Relaxed point defects in ZnV2O6 (Pbcn)

Each is one defect in a periodic cell, named by the atoms that it adds and removes. Nearby atoms may have rearranged, and its site needn't be the most stable one. Unless it was free, the lattice is the bulk crystal's, which may come from another functional.

One Zn vacancy (O192V64Zn31, charge -2), relaxed in r2SCAN:
287
Lattice="0 -11.1785 -9.5559 0 11.1785 -9.5559 13.5147 0 -9.5559" pbc="T T T"
O 12.334 -0.748 -26.756
Zn 13.513 -0.964 -25.162
V 11.325 1.773 -25.104
O 12.401 0.695 -24.371
O 12.197 -2.225 -24.166
O 8.074 0.556 -24.144
O 12.182 3.353 -24.146
O 10.089 -0.749 -23.444
O 10.18 2.044 -23.433
V 11.323 -1.776 -22.696
V 8.962 1.022 -22.684
Zn 13.512 1.043 -22.717
V 11.307 3.809 -22.679
O 12.393 -6.281 -21.971
O 12.388 -0.695 -21.975
O 7.887 2.099 -21.965
O 12.383 4.892 -21.971
O 12.193 -3.353 -21.762
O 8.086 -0.564 -21.755
O 12.189 2.233 -21.758
O 5.441 0.556 -21.246
O 10.09 -4.835 -21.052
O 10.191 -2.047 -21.051
O 5.635 -2.099 -21.033
O 10.09 0.744 -21.048
O 10.184 3.539 -21.046
Zn 6.756 -3.827 -20.312
V 11.317 -3.814 -20.288
V 4.558 -1.02 -20.314
V 8.964 -1.026 -20.29
Zn 6.758 1.75 -20.303
V 11.315 1.769 -20.288
Zn 13.513 4.543 -20.31
V 8.958 4.567 -20.286
V 11.324 7.363 -20.288
O 12.389 -4.901 -19.585
O 3.349 -2.065 -19.561
O 7.891 -2.107 -19.579
O 12.389 0.686 -19.581
O 7.89 3.482 -19.576
O 12.389 6.27 -19.586
O 3.448 0.73 -19.548
O 12.18 -7.821 -19.383
O 8.078 -5.023 -19.374
O 12.193 -2.238 -19.368
O 8.088 0.556 -19.367
O 12.191 3.349 -19.368
O 8.08 6.141 -19.366
O 12.186 8.927 -19.391
O 5.45 -0.569 -18.851
O 10.072 -6.347 -18.659
O 10.19 -3.549 -18.663
O 10.093 -0.754 -18.66
O 10.191 2.041 -18.66
O 10.089 4.834 -18.66
O 10.179 7.616 -18.668
O 5.635 -3.49 -18.64
O 1.181 -0.748 -18.635
O 5.638 2.096 -18.637
V 11.333 -7.388 -17.9
V 4.56 -4.577 -17.942
V 8.959 -4.58 -17.903
V 2.22 -1.788 -17.92
Zn 6.762 -1.761 -17.908
V 11.317 -1.779 -17.894
V 4.556 1.012 -17.934
V 8.961 1.014 -17.894
Zn 6.755 3.824 -17.913
V 11.316 3.808 -17.895
V 8.955 6.601 -17.892
V 11.296 9.39 -17.914
O 12.389 -6.284 -17.196
O 3.336 -3.562 -17.167
O 7.892 -3.49 -17.194
O 3.456 -0.747 -17.155
O 12.39 -0.695 -17.19
O 3.342 2.042 -17.167
O 7.893 2.099 -17.188
O 3.443 4.832 -17.175
O 12.388 4.893 -17.191
O 7.879 7.688 -17.195
O 12.123 -8.901 -16.967
O 8.063 -6.141 -16.978
O 12.191 -3.359 -16.982
O 8.091 -0.562 -16.979
O 12.191 2.233 -16.978
O 8.085 5.023 -16.979
O 12.181 7.801 -16.99
O 5.435 -5.038 -16.468
O 5.446 0.552 -16.461
O 1.335 3.358 -16.452
O 5.437 6.155 -16.461
O 1.329 -2.251 -16.444
O 10.067 -10.449 -16.285
O 5.625 -7.697 -16.258
O 10.154 -7.619 -16.262
O 10.086 -4.842 -16.272
O 10.189 -2.048 -16.273
O 10.095 0.746 -16.274
O 10.188 3.539 -16.274
O 10.083 6.332 -16.27
O 10.165 9.113 -16.273
O 5.638 -2.109 -16.244
O 1.195 0.636 -16.187
O 5.64 3.478 -16.244
V 2.196 1.751 -15.57
V 4.555 4.566 -15.558
Zn 6.757 -9.429 -15.531
V 4.558 -6.611 -15.548
V 8.942 -6.608 -15.506
Zn 13.511 -6.646 -15.529
V 2.191 -3.815 -15.546
Zn 6.756 -3.835 -15.534
V 11.313 -3.819 -15.508
V 4.558 -1.02 -15.543
V 8.961 -1.021 -15.499
Zn 6.762 1.745 -15.519
V 11.317 1.77 -15.5
V 8.965 4.568 -15.503
Zn 6.759 7.351 -15.523
V 11.318 7.365 -15.513
V 8.957 10.157 -15.52
O 7.869 -7.696 -14.802
O 3.33 -7.639 -14.788
O 12.384 -4.906 -14.805
O 3.432 -4.843 -14.784
O 3.335 -2.052 -14.773
O 7.891 -2.111 -14.803
O 3.459 0.741 -14.766
O 12.392 0.689 -14.797
O 7.89 3.485 -14.802
O 3.344 3.567 -14.766
O 3.425 6.344 -14.782
O 12.389 6.282 -14.802
O 7.88 9.079 -14.801
O 8.075 -5.025 -14.585
O 12.189 -2.245 -14.594
O 8.092 0.551 -14.59
O 12.19 3.353 -14.593
O 8.083 6.149 -14.592
O 5.436 -6.153 -14.078
O 1.329 -3.37 -14.065
O 5.443 -0.561 -14.068
O 1.337 2.236 -14.069
O 5.436 5.043 -14.079
O 5.628 -9.08 -13.869
O 1.132 -6.287 -13.863
O 10.077 -6.34 -13.878
O 10.184 -3.551 -13.887
O 5.631 -3.486 -13.866
O 10.094 -0.755 -13.889
O 1.12 -0.708 -13.861
O 10.184 2.044 -13.892
O 5.638 2.113 -13.855
O 10.09 4.837 -13.887
O 1.122 4.898 -13.863
O 10.189 7.633 -13.882
O 5.628 7.697 -13.861
V 4.552 -10.156 -13.15
V 2.208 -7.369 -13.156
V 4.557 -4.571 -13.164
V 2.198 -1.777 -13.165
V 4.552 1.025 -13.177
V 2.194 3.806 -13.168
V 4.557 6.607 -13.16
Zn 6.758 -7.357 -13.139
Zn -0.001 -4.553 -13.135
V 8.958 -4.571 -13.114
Zn 6.758 -1.756 -13.139
V 11.317 -1.778 -13.113
V 8.962 1.025 -13.101
Zn 6.758 3.848 -13.139
V 11.321 3.806 -13.111
Zn 0.001 6.625 -13.143
V 8.957 6.607 -13.118
Zn 6.758 9.429 -13.139
O 3.335 -9.134 -12.401
O 3.438 -6.34 -12.401
O 3.332 -3.55 -12.391
O 7.884 -3.486 -12.413
O 3.422 -0.754 -12.389
O 12.395 -0.708 -12.417
O 3.331 2.045 -12.387
O 7.877 2.114 -12.423
O 3.425 4.838 -12.392
O 3.327 7.633 -12.397
O 7.887 7.697 -12.417
O 3.426 10.429 -12.391
O 8.08 -6.153 -12.2
O 12.186 -3.37 -12.213
O 8.073 -0.56 -12.211
O 12.179 2.236 -12.21
O 8.08 5.043 -12.199
O 1.333 -7.825 -11.688
O 5.439 -5.026 -11.693
O 1.326 -2.245 -11.685
O 5.423 0.55 -11.688
O 1.325 3.353 -11.685
O 5.432 6.149 -11.686
O 1.318 8.954 -11.668
O 5.646 -7.697 -11.476
O 1.131 -4.906 -11.473
O 10.083 -4.843 -11.494
O 5.624 -2.112 -11.475
O 10.18 -2.052 -11.506
O 1.123 0.689 -11.482
O 10.056 0.741 -11.512
O 5.626 3.485 -11.476
O 10.171 3.566 -11.512
O 1.127 6.282 -11.476
V 4.573 -6.608 -10.772
V 2.201 -3.819 -10.77
Zn 0 -1.048 -10.758
V 4.555 -1.021 -10.779
Zn 6.753 1.745 -10.76
V 2.198 1.77 -10.778
V 4.55 4.568 -10.775
V 2.197 7.366 -10.765
V 2.19 -9.404 -10.729
Zn 0.004 -6.646 -10.75
Zn 6.759 -3.835 -10.745
V 8.958 -1.02 -10.735
V 11.32 1.751 -10.708
V 8.962 4.566 -10.72
O 12.321 0.636 -10.091
O 3.361 -7.619 -10.016
O 3.429 -4.842 -10.006
O 7.877 -2.108 -10.035
O 3.326 -2.047 -10.005
O 3.42 0.746 -10.005
O 3.327 3.54 -10.004
O 7.876 3.479 -10.034
O 3.432 6.333 -10.008
O 8.068 0.553 -9.818
O 1.392 -8.902 -9.311
O 5.452 -6.141 -9.3
O 1.324 -3.36 -9.296
O 5.425 -0.563 -9.299
O 1.323 2.232 -9.301
O 5.431 5.023 -9.3
O 1.334 7.8 -9.289
O 1.126 -6.285 -9.082
O 5.623 -3.49 -9.085
O 1.125 -0.695 -9.089
O 10.059 -0.747 -9.123
O 10.172 2.041 -9.111
O 5.622 2.099 -9.091
O 1.126 4.893 -9.088
V 2.182 -7.387 -8.377
Zn 0 -4.557 -8.361
V 4.555 -4.579 -8.376
V 2.199 -1.779 -8.385
Zn 6.753 -1.761 -8.37
Zn 0 1.041 -8.361
V 4.553 1.015 -8.385
V 2.2 3.809 -8.384
Zn 6.76 3.824 -8.365
Zn 0 6.624 -8.361
V 8.959 1.011 -8.345
O 3.326 -3.548 -7.615
O 3.422 -0.754 -7.618
O 3.325 2.041 -7.619
O 7.877 2.096 -7.641
O 3.425 4.834 -7.619
O 8.065 -0.569 -7.427
O 1.322 -2.238 -6.91
O 5.426 0.556 -6.912
O 1.324 3.348 -6.911
O 1.127 -4.901 -6.694
O 5.624 -2.107 -6.7
O 1.126 0.686 -6.697
O 1.126 6.27 -6.693
V 2.198 -3.814 -5.99
Zn 0 -1.048 -5.965
V 4.552 -1.025 -5.988
V 2.199 1.769 -5.99
Zn 0.002 4.543 -5.969
O 3.323 -2.047 -5.227
O 3.425 0.744 -5.23
O 1.322 -3.353 -4.516
O 5.43 -0.565 -4.524
O 1.326 2.233 -4.521
O 1.127 -0.695 -4.304
V 2.192 -1.776 -3.583
Zn 0.003 1.043 -3.561
O 1.114 0.695 -1.907
Zn 0.002 -0.963 -1.117
